Relaxed structures: Pd(001) on SnO2(110) (rutile structure)

The metal film is strained to fit the substrate, and the learned potential PET-MAD placed it. DFT then relaxed the substrate's upper half and the film's two nearest planes, with the rest of the film rigid.

The substrate's slab alone (48 O and 24 Sn atoms), relaxed in r2SCAN+rVV10:
72
Lattice="0 -6.3949 0 13.4236 -3.1974 0 0 0 27.7187" pbc="T T F"
O 3.355 -6.395 5.5
O 10.067 -6.395 5.5
O 3.355 -3.197 5.5
O 10.067 -3.197 5.5
O 7.956 -7.994 6.657
Sn 10.068 -7.994 6.673
O 12.179 -7.994 6.657
O 1.244 -4.796 6.657
Sn 3.356 -4.796 6.673
O 5.467 -4.796 6.657
O 7.956 -4.796 6.657
Sn 10.068 -4.796 6.673
O 12.179 -4.796 6.657
O 1.244 -1.599 6.657
Sn 3.356 -1.599 6.673
O 5.467 -1.599 6.657
Sn 6.712 -6.395 6.886
Sn 0 -3.198 6.886
Sn 6.712 -3.198 6.886
Sn 0 0 6.886
O 3.356 -6.395 8.12
O 10.068 -6.395 8.12
O 3.356 -3.198 8.12
O 10.068 -3.198 8.12
O 6.712 -6.395 8.879
O 0 -3.197 8.879
O 6.712 -3.197 8.879
O 0 0 8.879
O 8.764 -7.994 10.178
O 11.371 -7.994 10.178
Sn 3.356 -6.395 10.178
Sn 10.068 -6.395 10.178
Sn 0 -4.796 10.178
O 2.052 -4.796 10.178
O 4.66 -4.796 10.178
Sn 6.712 -4.796 10.178
O 8.764 -4.796 10.178
O 11.371 -4.796 10.178
Sn 3.356 -3.197 10.178
Sn 10.068 -3.197 10.178
Sn 0 -1.599 10.178
O 2.052 -1.599 10.178
O 4.66 -1.599 10.178
Sn 6.712 -1.599 10.178
O 6.712 -6.395 11.476
O 0 -3.197 11.476
O 6.712 -3.197 11.476
O 0 0 11.476
O 3.355 -6.395 12.235
O 10.066 -6.395 12.235
O 3.355 -3.197 12.235
O 10.066 -3.197 12.235
Sn 6.71 -6.395 13.468
Sn -0.001 -3.198 13.468
Sn 6.71 -3.197 13.468
Sn -0.001 0 13.468
O 7.955 -7.994 13.698
Sn 10.066 -7.994 13.682
O 12.178 -7.994 13.697
O 1.243 -4.796 13.698
Sn 3.355 -4.796 13.682
O 5.466 -4.796 13.697
O 7.955 -4.796 13.698
Sn 10.066 -4.796 13.682
O 12.178 -4.796 13.697
O 1.243 -1.599 13.698
Sn 3.355 -1.599 13.682
O 5.466 -1.599 13.697
O 3.355 -6.395 14.854
O 10.067 -6.395 14.854
O 3.355 -3.197 14.854
O 10.067 -3.197 14.854

The strained film alone (44 Pd atoms), relaxed in r2SCAN+rVV10:
44
Lattice="0 -6.3949 0 13.4236 -3.1974 0 0 0 27.7187" pbc="T T F"
Pd 11.336 -8.785 17.248
Pd 7.675 -7.332 17.248
Pd 10.115 -6.169 17.248
Pd 4.014 -5.878 17.248
Pd 12.556 -5.006 17.248
Pd 6.454 -4.716 17.248
Pd 0.353 -4.425 17.248
Pd 8.895 -3.553 17.248
Pd 2.793 -3.262 17.248
Pd 5.234 -2.1 17.248
Pd 1.573 -0.646 17.248
Pd 13.166 -9.513 19.133
Pd 9.505 -8.059 19.133
Pd 11.946 -6.897 19.133
Pd 5.844 -6.606 19.133
Pd 8.285 -5.443 19.133
Pd 2.183 -5.153 19.133
Pd 10.726 -4.281 19.133
Pd 4.624 -3.99 19.133
Pd 7.065 -2.827 19.133
Pd 0.963 -2.536 19.133
Pd 3.404 -1.374 19.133
Pd 11.336 -8.786 21.034
Pd 7.675 -7.333 21.034
Pd 10.115 -6.17 21.034
Pd 4.014 -5.88 21.034
Pd 12.556 -5.008 21.034
Pd 6.454 -4.717 21.034
Pd 0.353 -4.426 21.034
Pd 8.895 -3.554 21.034
Pd 2.794 -3.264 21.034
Pd 5.234 -2.101 21.034
Pd 1.573 -0.648 21.034
Pd 13.166 -9.513 22.98
Pd 9.505 -8.06 22.98
Pd 11.946 -6.897 22.98
Pd 5.844 -6.606 22.98
Pd 8.285 -5.444 22.98
Pd 2.183 -5.153 22.98
Pd 10.726 -4.281 22.98
Pd 4.624 -3.99 22.98
Pd 7.065 -2.828 22.98
Pd 0.963 -2.537 22.98
Pd 3.404 -1.374 22.98
